Relaxed structures from a DFT study of these cases:
- the reaction Ru(dmbd)(CO)3 → RuC9H10O3(NH2)* (in which the surface's Si-N bond parts, with what it took from the surface in brackets; Ru(dmbd)(CO)3 = tricarbonyl(2,3-dimethylbutadiene)ruthenium) on amorphous Si3N4 with 4.3 NH2 and 4.3 NH per nm²
- the reaction N-H* + Ru(dmbd)(CO)3 → N-Ru(CO)3(dmbd·H)* (Ru(dmbd)(CO)3 = tricarbonyl(2,3-dimethylbutadiene)ruthenium) on amorphous Si3N4 with 4.3 NH2 and 4.3 NH per nm²
- the reaction Ru(dmbd)(CO)3 → Ru(dmbd)(CO)2* + CO (Ru(dmbd)(CO)3 = tricarbonyl(2,3-dimethylbutadiene)ruthenium) on amorphous Si3N4 with 4.3 NH2 and 4.3 NH per nm²
- tricarbonyl(2,3-dimethylbutadiene)ruthenium adsorbed on amorphous Si3N4 with 4.3 NH2 and 4.3 NH per nm²

They can include metastable forms and reference structures, such as a clean host or a free molecule. Learned potentials proposed many of the starting structures, and made any amorphous part.

A slab (C9H38N46O3RuSi31), relaxed in r2SCAN+rVV10 with the first 39 atoms held:
128
Lattice="10.7284 0 0 0.5929 10.8538 0 0 0 30" pbc="T T F"
H 2.188 4.547 6
H 5.754 2.33 6.18
H 10.494 4.26 6.169
H 3.997 7.335 6.398
H 6.981 8.052 6.418
H 3.483 2.948 6.589
H 6.258 10.457 6.727
H 5.228 4.858 6.786
Si 1.007 4.578 6.898
H 1.956 8.568 7.009
H 10.335 1.802 7.178
N 3.734 6.919 7.282
Si 5.192 1.868 7.478
N 3.711 2.662 7.536
N 8.811 6.255 7.483
H 2.967 10.382 7.474
N 5.474 0.144 7.553
H 8.732 0.884 7.606
H 11.187 8.916 7.608
N 0.959 6.191 7.706
Si 7.428 7.49 7.714
N 8.138 0.096 7.828
Si 4.791 5.75 7.882
Si 2.231 7.385 7.867
N 10.335 8.554 8.019
N 1.193 3.546 8.276
Si 10.277 6.88 8.401
N 3.258 10.443 8.433
Si 10.619 2.415 8.501
N 6.178 6.616 8.522
Si 6.696 0.455 8.708
N 6.376 2.136 8.84
Si 2.89 3.427 8.774
Si 9.291 9.658 8.783
Si 8.696 4.95 8.914
N 7.897 8.588 8.904
N 9.094 3.269 8.985
N 3.942 4.813 9.137
N 2.371 7.853 9.543
Si 2.267 0.796 9.617
N 0.545 1.14 9.56
Si 3.486 9.26 9.629
Si 7.495 3.029 9.837
N 9.795 5.968 9.785
N 7.276 4.742 9.896
N 3.078 2.264 10.002
N 4.98 8.622 9.994
Si 6.636 8.92 10.037
Si 6.421 6.2 10.217
N 7.104 10.532 10.342
N 9.65 10.534 10.306
Si 3.919 5.09 10.825
N 3.433 10.559 10.807
Si 10.532 0.27 10.893
Si 1.971 7.063 11.102
N 7.02 7.597 11.11
N 5.01 6.279 11.246
N 2.295 5.339 11.278
Si 10.035 5.743 11.442
N 7.786 2.454 11.456
Si 8.433 10.346 11.5
Si 3.652 2.449 11.629
N 4.637 3.788 11.602
Si 4.712 7.941 11.616
N 0.974 9.682 11.599
N 10.514 4.105 11.791
N 0.387 7.046 11.757
N 3.04 7.993 12.139
N 4.741 1.267 12.244
N 10.483 1.354 12.269
Si 9.434 2.769 12.264
N 8.977 8.867 12.336
Si 4.378 10.705 12.266
Si 1.441 4.253 12.385
Si 10.648 8.575 12.405
Si 6.449 1.77 12.54
H 5.087 4.013 12.484
N 8.736 6.035 12.52
Si 7.935 7.525 12.536
N 2.222 2.701 12.593
N 5.25 9.274 12.599
Si 2.148 9.366 12.833
N 7.384 0.382 12.896
Si 1.269 1.395 13.236
H 8.558 5.324 13.22
N 2.943 10.83 13.314
H 5.887 9.159 13.381
H 7.858 10.66 13.717
N 6.201 2.875 13.825
N 9.022 3.2 13.904
N 0.857 8.809 13.866
N 1.458 4.945 13.964
N 7.099 7.728 14.042
H 0.895 5.768 14.128
H 6.978 3.401 14.198
H 6.393 7.042 14.283
H 8.641 2.421 14.43
H 9.865 3.487 14.393
H 3.613 6.024 14.421
H 5.463 2.688 14.485
H 0.953 8.118 14.597
H 1.349 4.281 14.719
H 5.245 5.26 14.693
N 0.787 1.798 14.849
H 7.728 7.82 14.831
C 4.451 5.881 15.094
H 10.716 1.265 15.17
H 3.076 8.12 15.428
H 4.617 8.953 15.393
H 1.541 1.645 15.51
C 4.735 6.925 16.039
C 4.018 8.238 15.964
H 6.577 4.868 16.084
O 3.789 2.221 16.236
C 3.863 3.308 16.603
H 3.81 8.673 16.941
C 6.239 5.287 17.025
O 1.119 6.018 16.994
Ru 4.041 5.13 17.132
C 2.207 5.659 17.07
C 5.68 6.614 17.063
H 6.875 8.22 17.794
H 6.843 4.996 17.877
C 6.056 7.582 18.144
H 5.234 8.233 18.436
C 4.042 4.92 19.033
H 6.411 7.052 19.027
O 4.085 4.8 20.172

A slab (C9H38N46O3RuSi31), relaxed in r2SCAN+rVV10 with the first 39 atoms held:
128
Lattice="10.7284 0 0 0.5929 10.8538 0 0 0 30" pbc="T T F"
H 2.188 4.547 6
H 5.754 2.33 6.18
H 10.494 4.26 6.169
H 3.997 7.335 6.398
H 6.981 8.052 6.418
H 3.483 2.948 6.589
H 6.258 10.457 6.727
H 5.228 4.858 6.786
Si 1.007 4.578 6.898
H 1.956 8.568 7.009
H 10.335 1.802 7.178
N 3.734 6.919 7.282
Si 5.192 1.868 7.478
N 3.711 2.662 7.536
N 8.811 6.255 7.483
H 2.967 10.382 7.474
N 5.474 0.144 7.553
H 8.732 0.884 7.606
H 11.187 8.916 7.608
N 0.959 6.191 7.706
Si 7.428 7.49 7.714
N 8.138 0.096 7.828
Si 4.791 5.75 7.882
Si 2.231 7.385 7.867
N 10.335 8.554 8.019
N 1.193 3.546 8.276
Si 10.277 6.88 8.401
N 3.258 10.443 8.433
Si 10.619 2.415 8.501
N 6.178 6.616 8.522
Si 6.696 0.455 8.708
N 6.376 2.136 8.84
Si 2.89 3.427 8.774
Si 9.291 9.658 8.783
Si 8.696 4.95 8.914
N 7.897 8.588 8.904
N 9.094 3.269 8.985
N 3.942 4.813 9.137
N 2.371 7.853 9.543
Si 2.264 0.795 9.617
N 0.543 1.141 9.562
Si 3.485 9.26 9.63
Si 7.495 3.029 9.839
N 9.8 5.964 9.785
N 7.275 4.742 9.893
N 3.08 2.263 9.999
N 4.98 8.625 9.997
Si 6.637 8.919 10.038
Si 6.423 6.2 10.216
N 7.101 10.531 10.343
N 9.645 10.529 10.31
Si 3.918 5.094 10.822
N 3.428 10.559 10.809
Si 10.525 0.272 10.895
Si 1.968 7.065 11.101
N 7.025 7.595 11.107
N 5.011 6.28 11.244
N 2.294 5.342 11.272
Si 10.04 5.741 11.444
N 7.783 2.458 11.459
Si 8.427 10.341 11.505
Si 3.654 2.447 11.625
N 4.637 3.792 11.604
Si 4.708 7.94 11.616
N 0.967 9.685 11.602
N 10.525 4.106 11.805
N 0.386 7.051 11.759
N 3.038 7.995 12.136
N 4.739 1.266 12.243
N 10.476 1.357 12.271
Si 9.428 2.777 12.271
Si 4.379 10.704 12.264
Si 1.455 4.255 12.387
Si 10.643 8.577 12.413
N 8.969 8.864 12.354
Si 6.447 1.772 12.55
H 5.054 4.057 12.488
N 8.733 6.026 12.51
Si 7.931 7.513 12.538
N 2.225 2.696 12.585
N 5.253 9.273 12.598
Si 2.146 9.366 12.827
N 7.381 0.383 12.894
Si 1.264 1.4 13.226
H 8.586 5.321 13.226
N 2.939 10.832 13.317
H 5.839 9.143 13.414
H 7.878 10.679 13.73
N 6.202 2.802 13.892
N 8.995 3.233 13.892
N 0.864 8.814 13.869
N 1.527 4.962 13.957
N 7.078 7.67 14.046
H 6.837 3.54 14.15
H 1.063 5.854 14.063
H 5.293 2.867 14.32
H 6.403 6.944 14.258
H 8.505 2.521 14.421
H 9.832 3.47 14.416
H 0.979 8.121 14.594
H 1.274 4.342 14.717
O 4.552 5.868 14.733
N 0.778 1.833 14.831
H 7.714 7.749 14.832
H 10.711 1.308 15.174
H 1.527 1.74 15.507
H 3.991 9.899 15.468
C 3.949 6.235 15.637
H 5.525 9.037 15.664
C 4.75 9.596 16.189
H 2.032 10.065 16.176
O 10.946 6.501 16.429
H 5.216 10.508 16.58
C 1.33 6.61 16.7
Ru 3.135 6.848 17.261
C 4.213 8.799 17.337
C 1.926 9.955 17.255
H 5.945 7.535 17.475
H 0.9 9.653 17.468
H 1.485 0.083 17.716
C 2.894 8.975 17.847
C 5.005 7.774 17.963
C 3.322 5.228 18.253
O 3.449 4.278 18.882
C 2.522 8.123 18.946
H 5.04 7.693 19.042
H 1.48 8.151 19.243
H 3.21 7.971 19.769

A slab (C9H38N46O3RuSi31), relaxed in r2SCAN+rVV10 with the first 39 atoms held:
128
Lattice="10.7284 0 0 0.5929 10.8538 0 0 0 30" pbc="T T F"
H 2.188 4.547 6
H 5.754 2.33 6.18
H 10.494 4.26 6.169
H 3.997 7.335 6.398
H 6.981 8.052 6.418
H 3.483 2.948 6.589
H 6.258 10.457 6.727
H 5.228 4.858 6.786
Si 1.007 4.578 6.898
H 1.956 8.568 7.009
H 10.335 1.802 7.178
N 3.734 6.919 7.282
Si 5.192 1.868 7.478
N 3.711 2.662 7.536
N 8.811 6.255 7.483
H 2.967 10.382 7.474
N 5.474 0.144 7.553
H 8.732 0.884 7.606
H 11.187 8.916 7.608
N 0.959 6.191 7.706
Si 7.428 7.49 7.714
N 8.138 0.096 7.828
Si 4.791 5.75 7.882
Si 2.231 7.385 7.867
N 10.335 8.554 8.019
N 1.193 3.546 8.276
Si 10.277 6.88 8.401
N 3.258 10.443 8.433
Si 10.619 2.415 8.501
N 6.178 6.616 8.522
Si 6.696 0.455 8.708
N 6.376 2.136 8.84
Si 2.89 3.427 8.774
Si 9.291 9.658 8.783
Si 8.696 4.95 8.914
N 7.897 8.588 8.904
N 9.094 3.269 8.985
N 3.942 4.813 9.137
N 2.371 7.853 9.543
Si 2.259 0.798 9.612
N 0.539 1.144 9.564
Si 3.474 9.262 9.639
Si 7.491 3.031 9.843
N 9.791 5.976 9.786
N 7.278 4.75 9.903
N 3.075 2.264 9.999
N 4.977 8.64 9.991
Si 6.626 8.931 10.01
Si 6.406 6.202 10.219
N 7.104 10.534 10.339
N 9.654 10.531 10.297
Si 3.918 5.077 10.826
N 3.403 10.565 10.809
Si 10.53 0.265 10.896
Si 2.004 7.067 11.114
N 4.996 6.271 11.231
N 6.938 7.64 11.151
N 2.302 5.335 11.287
Si 10.05 5.747 11.441
N 7.772 2.453 11.463
Si 8.44 10.306 11.481
Si 3.643 2.439 11.628
N 4.639 3.774 11.606
Si 4.784 7.946 11.629
N 0.965 9.675 11.607
N 10.514 4.101 11.776
N 0.415 7.036 11.758
N 3.08 8.018 12.139
N 4.722 1.245 12.234
N 10.46 1.348 12.275
Si 9.425 2.776 12.259
N 8.976 8.824 12.284
Si 4.33 10.7 12.279
Si 1.437 4.248 12.387
Si 10.645 8.554 12.4
Si 6.43 1.74 12.535
H 5.066 4.017 12.493
N 8.762 6.045 12.529
N 2.211 2.691 12.589
Si 7.912 7.502 12.56
N 5.224 9.282 12.697
Si 2.136 9.353 12.845
H 6.189 9.566 12.839
N 7.291 0.289 12.861
H 8.489 5.271 13.127
Si 1.248 1.395 13.242
N 2.911 10.827 13.325
H 8.112 10.783 13.774
N 6.209 2.789 13.86
N 9.008 3.241 13.884
N 0.845 8.788 13.868
N 1.442 4.929 13.966
N 7.063 7.517 14.031
H 0.885 5.754 14.138
H 6.911 3.439 14.175
H 6.194 7.99 14.208
H 8.582 2.509 14.441
H 9.849 3.53 14.377
H 5.416 2.678 14.471
H 3.46 6.367 14.494
H 0.932 8.099 14.602
H 1.353 4.268 14.726
H 5.081 5.572 14.673
N 0.763 1.809 14.848
H 7.348 6.923 14.792
C 4.305 6.167 15.142
H 10.693 1.28 15.178
H 1.515 1.681 15.515
H 4.56 9.207 15.484
H 2.998 8.443 15.653
H 6.409 5.036 16.027
O 3.685 2.483 16.138
C 4.654 7.168 16.111
C 3.988 8.51 16.105
C 3.744 3.554 16.555
C 6.124 5.441 16.992
O 1.019 6.261 16.956
C 2.101 5.897 17.08
C 5.617 6.784 17.092
H 3.884 8.943 17.098
Ru 3.927 5.35 17.152
H 6.742 5.097 17.814
H 6.88 8.327 17.838
C 6.062 7.694 18.197
H 5.27 8.348 18.557
H 6.442 7.116 19.039
C 3.937 5.097 19.053
O 3.979 4.954 20.189

A slab (C9H38N46O3RuSi31), relaxed in r2SCAN+rVV10 with the first 39 atoms held:
128
Lattice="10.7284 0 0 0.5929 10.8538 0 0 0 30" pbc="T T F"
H 2.188 4.547 6
H 5.754 2.33 6.18
H 10.494 4.26 6.169
H 3.997 7.335 6.398
H 6.981 8.052 6.418
H 3.483 2.948 6.589
H 6.258 10.457 6.727
H 5.228 4.858 6.786
Si 1.007 4.578 6.898
H 1.956 8.568 7.009
H 10.335 1.802 7.178
N 3.734 6.919 7.282
Si 5.192 1.868 7.478
N 3.711 2.662 7.536
N 8.811 6.255 7.483
H 2.967 10.382 7.474
N 5.474 0.144 7.553
H 8.732 0.884 7.606
H 11.187 8.916 7.608
N 0.959 6.191 7.706
Si 7.428 7.49 7.714
N 8.138 0.096 7.828
Si 4.791 5.75 7.882
Si 2.231 7.385 7.867
N 10.335 8.554 8.019
N 1.193 3.546 8.276
Si 10.277 6.88 8.401
N 3.258 10.443 8.433
Si 10.619 2.415 8.501
N 6.178 6.616 8.522
Si 6.696 0.455 8.708
N 6.376 2.136 8.84
Si 2.89 3.427 8.774
Si 9.291 9.658 8.783
Si 8.696 4.95 8.914
N 7.897 8.588 8.904
N 9.094 3.269 8.985
N 3.942 4.813 9.137
N 2.371 7.853 9.543
Si 2.263 0.799 9.614
N 0.542 1.142 9.559
Si 3.483 9.263 9.637
Si 7.499 3.024 9.845
N 9.793 5.965 9.785
N 7.277 4.738 9.901
N 3.082 2.262 9.996
N 4.981 8.641 10.04
Si 6.641 8.914 10.04
Si 6.416 6.193 10.213
N 7.101 10.528 10.344
N 9.647 10.537 10.313
Si 3.925 5.089 10.828
N 3.422 10.565 10.806
Si 10.533 0.28 10.902
Si 1.968 7.053 11.098
N 7.055 7.574 11.08
N 5.008 6.288 11.243
N 2.301 5.332 11.287
Si 10.032 5.737 11.442
N 7.793 2.445 11.463
Si 8.424 10.363 11.504
Si 3.661 2.447 11.621
N 4.65 3.786 11.594
Si 4.685 7.94 11.642
N 0.965 9.68 11.593
N 11.107 7.046 11.733
N 10.509 4.108 11.8
N 3.019 7.988 12.142
N 4.738 1.258 12.239
N 10.506 1.353 12.282
Si 9.444 2.754 12.287
N 8.965 8.869 12.349
Si 4.372 10.697 12.261
Si 1.43 4.237 12.382
Si 10.644 8.569 12.381
H 5.103 4.007 12.478
Si 7.943 7.514 12.496
Si 6.448 1.771 12.558
N 2.232 2.707 12.578
N 8.758 6.045 12.555
N 5.267 9.26 12.635
Si 2.129 9.357 12.833
N 7.387 0.386 12.909
H 8.5 5.303 13.197
Si 1.308 1.405 13.281
N 2.934 10.804 13.316
H 5.347 9.107 13.639
H 7.788 10.651 13.71
N 6.188 2.872 13.837
N 9.038 3.224 13.909
O 7.054 7.559 13.924
N 0.832 8.79 13.863
N 1.289 4.838 14.005
H 0.823 5.735 14.079
H 6.951 3.408 14.222
H 9.831 3.686 14.343
H 8.752 2.462 14.513
H 5.428 2.709 14.48
H 2.164 4.916 14.511
H 1 8.061 14.544
H 9.138 8.772 14.62
N 1.017 1.794 14.91
C 7.209 8.154 15.102
H 0.88 2.762 15.163
O 3.303 7.052 15.188
H 4.587 10.723 15.232
N 8.403 8.701 15.318
H 0.538 1.154 15.522
C 4.267 7.542 15.605
C 5.258 10.441 16.038
H 5.587 0.163 16.072
H 8.539 9.142 16.212
H 2.66 10.119 16.39
Ru 5.723 8.323 16.501
C 4.604 10.07 17.268
C 6.079 6.674 17.353
C 3.112 10.175 17.382
H 7.322 10.367 17.558
H 2.25 0.294 17.805
O 6.309 5.675 17.879
H 2.678 9.399 18.012
C 6.85 9.483 17.986
C 5.435 9.555 18.298
H 7.465 8.988 18.732
H 3.908 8.678 19.564
C 4.91 9.098 19.626
H 5.57 8.346 20.058
H 4.878 9.942 20.323

A slab (C9H38N46O3RuSi31), relaxed in r2SCAN+rVV10 with the first 39 atoms held:
128
Lattice="10.7284 0 0 0.5929 10.8538 0 0 0 30" pbc="T T F"
H 2.188 4.547 6
H 5.754 2.33 6.18
H 10.494 4.26 6.169
H 3.997 7.335 6.398
H 6.981 8.052 6.418
H 3.483 2.948 6.589
H 6.258 10.457 6.727
H 5.228 4.858 6.786
Si 1.007 4.578 6.898
H 1.956 8.568 7.009
H 10.335 1.802 7.178
N 3.734 6.919 7.282
Si 5.192 1.868 7.478
N 3.711 2.662 7.536
N 8.811 6.255 7.483
H 2.967 10.382 7.474
N 5.474 0.144 7.553
H 8.732 0.884 7.606
H 11.187 8.916 7.608
N 0.959 6.191 7.706
Si 7.428 7.49 7.714
N 8.138 0.096 7.828
Si 4.791 5.75 7.882
Si 2.231 7.385 7.867
N 10.335 8.554 8.019
N 1.193 3.546 8.276
Si 10.277 6.88 8.401
N 3.258 10.443 8.433
Si 10.619 2.415 8.501
N 6.178 6.616 8.522
Si 6.696 0.455 8.708
N 6.376 2.136 8.84
Si 2.89 3.427 8.774
Si 9.291 9.658 8.783
Si 8.696 4.95 8.914
N 7.897 8.588 8.904
N 9.094 3.269 8.985
N 3.942 4.813 9.137
N 2.371 7.853 9.543
Si 2.255 0.797 9.612
N 0.535 1.143 9.566
Si 3.472 9.263 9.64
Si 7.491 3.033 9.845
N 9.798 5.967 9.789
N 7.276 4.75 9.898
N 3.078 2.261 9.994
N 4.974 8.643 9.993
Si 6.623 8.931 10.008
Si 6.404 6.202 10.217
N 7.1 10.532 10.338
N 9.647 10.522 10.302
Si 3.915 5.082 10.822
N 3.393 10.565 10.814
Si 10.521 0.267 10.898
Si 2 7.072 11.11
N 6.937 7.639 11.145
N 4.993 6.275 11.226
N 2.299 5.342 11.273
Si 10.058 5.745 11.449
N 7.77 2.463 11.466
Si 8.431 10.303 11.487
Si 3.645 2.437 11.621
N 4.636 3.779 11.609
Si 4.781 7.948 11.631
N 0.954 9.677 11.609
N 10.531 4.108 11.82
N 0.412 7.045 11.756
N 3.076 8.021 12.139
N 4.719 1.244 12.229
N 10.453 1.35 12.276
Si 9.42 2.782 12.274
N 8.961 8.822 12.311
Si 4.324 10.702 12.282
Si 1.467 4.26 12.397
Si 10.635 8.555 12.406
Si 6.427 1.744 12.537
H 5.03 4.052 12.501
N 8.758 6.038 12.521
N 2.213 2.686 12.574
Si 7.898 7.486 12.557
N 5.221 9.286 12.7
Si 2.13 9.356 12.836
H 6.187 9.579 12.824
N 7.287 0.295 12.856
H 8.506 5.271 13.137
Si 1.244 1.407 13.229
N 2.902 10.829 13.333
H 8.111 10.805 13.775
N 6.205 2.736 13.911
N 8.977 3.249 13.886
N 0.844 8.793 13.869
N 1.612 4.979 13.953
N 6.97 7.396 13.994
H 6.783 3.535 14.12
H 1.291 5.93 14.057
H 6.268 8.085 14.215
H 8.445 2.57 14.418
H 5.303 2.76 14.36
H 9.816 3.458 14.418
H 0.946 8.113 14.608
H 1.358 4.41 14.749
N 0.762 1.888 14.818
H 7.474 7.118 14.824
H 10.737 1.336 15.21
H 3.738 8.528 15.216
H 1.533 1.893 15.475
H 4.866 7.295 15.783
O 7.578 10.049 15.772
H 2.293 10.063 15.866
C 3.967 7.853 16.042
H 3.153 7.122 16.114
O 3.731 2.192 16.415
C 6.673 10.209 16.462
C 4.106 1.228 16.917
C 2.054 9.997 16.927
H 1.238 9.275 17.039
H 1.082 0.109 17.261
C 4.13 8.568 17.35
Ru 5.264 10.443 17.717
C 3.215 9.575 17.773
H 6.004 7.645 17.863
C 5.23 8.304 18.241
C 3.494 10.217 19.024
C 5.758 0.23 19.155
H 2.297 0.229 19.268
H 5.053 8.206 19.306
H 3.8 9.633 19.882
O 6.369 0.594 20.052

A slab (C9H38N46O3RuSi31), relaxed in r2SCAN+rVV10 with the first 39 atoms held:
128
Lattice="10.7284 0 0 0.5929 10.8538 0 0 0 30" pbc="T T F"
H 2.188 4.547 6
H 5.754 2.33 6.18
H 10.494 4.26 6.169
H 3.997 7.335 6.398
H 6.981 8.052 6.418
H 3.483 2.948 6.589
H 6.258 10.457 6.727
H 5.228 4.858 6.786
Si 1.007 4.578 6.898
H 1.956 8.568 7.009
H 10.335 1.802 7.178
N 3.734 6.919 7.282
Si 5.192 1.868 7.478
N 3.711 2.662 7.536
N 8.811 6.255 7.483
H 2.967 10.382 7.474
N 5.474 0.144 7.553
H 8.732 0.884 7.606
H 11.187 8.916 7.608
N 0.959 6.191 7.706
Si 7.428 7.49 7.714
N 8.138 0.096 7.828
Si 4.791 5.75 7.882
Si 2.231 7.385 7.867
N 10.335 8.554 8.019
N 1.193 3.546 8.276
Si 10.277 6.88 8.401
N 3.258 10.443 8.433
Si 10.619 2.415 8.501
N 6.178 6.616 8.522
Si 6.696 0.455 8.708
N 6.376 2.136 8.84
Si 2.89 3.427 8.774
Si 9.291 9.658 8.783
Si 8.696 4.95 8.914
N 7.897 8.588 8.904
N 9.094 3.269 8.985
N 3.942 4.813 9.137
N 2.371 7.853 9.543
Si 2.261 0.794 9.617
N 0.539 1.138 9.563
Si 3.485 9.261 9.63
Si 7.495 3.031 9.838
N 9.801 5.961 9.787
N 7.273 4.742 9.889
N 3.078 2.261 9.997
N 4.979 8.625 10
Si 6.638 8.917 10.039
Si 6.425 6.2 10.216
N 7.101 10.53 10.342
N 9.645 10.517 10.315
Si 3.918 5.097 10.822
N 3.424 10.558 10.809
Si 10.521 0.271 10.899
Si 1.965 7.064 11.1
N 7.036 7.591 11.102
N 5.013 6.282 11.249
N 2.292 5.343 11.268
Si 10.038 5.741 11.448
N 7.784 2.47 11.459
Si 8.423 10.335 11.507
Si 3.65 2.446 11.622
N 4.633 3.791 11.599
Si 4.702 7.944 11.616
N 0.96 9.688 11.619
N 10.529 4.113 11.828
N 11.111 7.052 11.755
N 3.034 7.993 12.138
N 4.738 1.268 12.239
N 10.474 1.358 12.272
Si 9.43 2.779 12.277
Si 4.376 10.705 12.265
Si 1.466 4.26 12.4
Si 10.638 8.57 12.416
N 8.96 8.864 12.379
Si 6.446 1.777 12.54
H 5.07 4.039 12.479
N 8.727 6.023 12.511
Si 7.919 7.508 12.548
N 2.222 2.691 12.581
N 5.26 9.276 12.59
Si 2.146 9.363 12.836
N 7.383 0.394 12.882
Si 1.264 1.397 13.229
H 8.601 5.334 13.245
N 2.94 10.829 13.32
H 5.774 9.123 13.451
H 7.891 10.704 13.726
N 6.2 2.817 13.875
N 8.999 3.209 13.908
N 0.866 8.787 13.877
N 1.596 4.957 13.967
N 7.035 7.631 14.041
H 1.185 5.868 14.113
H 6.878 3.499 14.177
H 6.37 6.893 14.239
H 8.557 2.459 14.429
H 5.318 2.84 14.357
H 9.832 3.478 14.423
H 1.001 8.056 14.563
H 1.377 4.344 14.741
N 0.775 1.816 14.837
H 7.628 7.753 14.855
H 10.666 1.338 15.145
H 9.591 9.931 15.103
H 1.498 1.628 15.521
H 7.809 9.938 15.522
C 8.831 10.068 15.866
H 0.642 9.949 15.98
O 10.241 6.442 16.164
H 7.331 2 16.802
C 9.935 7.373 16.764
C 8.411 0.169 16.928
C 11.251 10.103 17.047
H 6.322 0.595 17.103
C 7.279 1.055 17.353
C 9.693 0.185 17.554
H 1.439 10.004 17.62
Ru 9.453 8.98 17.671
C 7.658 8.557 18.172
H 10.358 2.056 18.321
H 7.289 1.284 18.417
O 6.567 8.328 18.441
C 10.02 1.088 18.705
H 0.106 0.671 19.297
H 9.172 1.269 19.362
C 10.149 8.594 19.411
O 10.592 8.389 20.448

A slab (C8H38N46O2RuSi31), relaxed in r2SCAN+rVV10 with the first 39 atoms held:
126
Lattice="10.7284 0 0 0.5929 10.8538 0 0 0 30" pbc="T T F"
H 2.188 4.547 6
H 5.754 2.33 6.18
H 10.494 4.261 6.169
H 3.997 7.335 6.398
H 6.981 8.052 6.417
H 3.483 2.948 6.589
H 6.258 10.457 6.727
H 5.228 4.859 6.786
Si 1.007 4.577 6.898
H 1.956 8.568 7.009
H 10.335 1.802 7.178
N 3.734 6.919 7.282
Si 5.192 1.868 7.478
N 3.711 2.662 7.536
N 8.811 6.255 7.483
H 2.967 10.382 7.474
N 5.474 0.144 7.553
H 8.732 0.884 7.606
H 11.187 8.916 7.608
N 0.959 6.191 7.706
Si 7.428 7.49 7.714
N 8.138 0.096 7.828
Si 4.791 5.75 7.882
Si 2.231 7.385 7.867
N 10.335 8.554 8.019
N 1.193 3.546 8.275
Si 10.277 6.88 8.401
N 3.258 10.443 8.433
Si 10.619 2.415 8.501
N 6.178 6.616 8.522
Si 6.697 0.455 8.707
N 6.376 2.136 8.839
Si 2.889 3.427 8.774
Si 9.291 9.658 8.783
Si 8.696 4.95 8.914
N 7.897 8.588 8.904
N 9.094 3.269 8.985
N 3.942 4.813 9.137
N 2.371 7.853 9.543
Si 2.247 0.795 9.613
N 0.525 1.135 9.568
Si 3.47 9.264 9.637
Si 7.495 3.031 9.844
N 9.798 5.966 9.79
N 7.272 4.745 9.889
N 3.067 2.259 9.992
N 4.973 8.637 9.991
Si 6.626 8.923 10.006
Si 6.413 6.199 10.214
N 7.096 10.527 10.343
N 9.644 10.498 10.316
Si 3.915 5.092 10.827
N 3.389 10.562 10.811
Si 10.518 0.255 10.91
Si 1.98 7.077 11.114
N 6.995 7.619 11.105
N 5.008 6.282 11.245
N 2.294 5.35 11.272
Si 10.053 5.736 11.449
N 7.778 2.467 11.466
Si 8.421 10.301 11.501
Si 3.634 2.44 11.619
N 4.62 3.782 11.605
Si 4.739 7.956 11.618
N 0.949 9.67 11.638
N 10.535 4.109 11.829
N 0.392 7.047 11.769
N 3.063 8.02 12.145
N 4.717 1.249 12.221
N 10.448 1.345 12.282
Si 9.429 2.783 12.282
Si 4.32 10.706 12.277
Si 1.474 4.26 12.409
N 8.951 8.834 12.376
Si 6.422 1.755 12.523
H 5.049 4.005 12.499
N 8.719 5.999 12.497
Si 7.923 7.477 12.525
Si 10.634 8.554 12.452
N 2.204 2.676 12.576
N 5.226 9.282 12.682
H 6.191 9.595 12.77
N 7.242 0.284 12.862
Si 2.127 9.355 12.871
Si 1.241 1.395 13.245
H 8.615 5.318 13.244
N 2.914 10.827 13.334
H 7.633 0.075 13.77
N 6.202 2.834 13.828
N 9.01 3.229 13.911
N 0.854 8.785 13.897
N 1.636 4.963 13.961
H 6.549 6.453 14.05
N 6.94 7.391 13.99
H 6.144 8.028 13.986
H 1.298 5.903 14.107
H 6.955 3.414 14.168
H 9.84 3.542 14.405
H 8.613 2.485 14.475
H 5.469 2.664 14.499
H 0.925 8.153 14.681
N 0.754 1.819 14.842
H 1.4 4.386 14.757
H 10.689 1.293 15.189
H 4.4 6.626 15.263
H 1.501 1.735 15.522
H 4.378 8.369 15.574
C 8.547 9.395 15.748
O 8.995 10.466 15.681
C 9.449 6.788 15.942
H 6.17 5.274 16.031
O 10.476 6.257 16.035
C 4.492 7.388 16.039
Ru 7.821 7.699 16.026
C 6.547 6.027 16.721
H 3.643 7.245 16.715
C 5.776 7.239 16.808
H 5.071 9.92 16.828
C 6.342 8.31 17.543
H 7.004 5.607 17.609
C 5.679 9.647 17.691
H 6.427 10.425 17.845
C 7.645 8.041 18.126
H 8.147 8.894 18.571
H 5.026 9.645 18.57
H 7.791 7.126 18.692
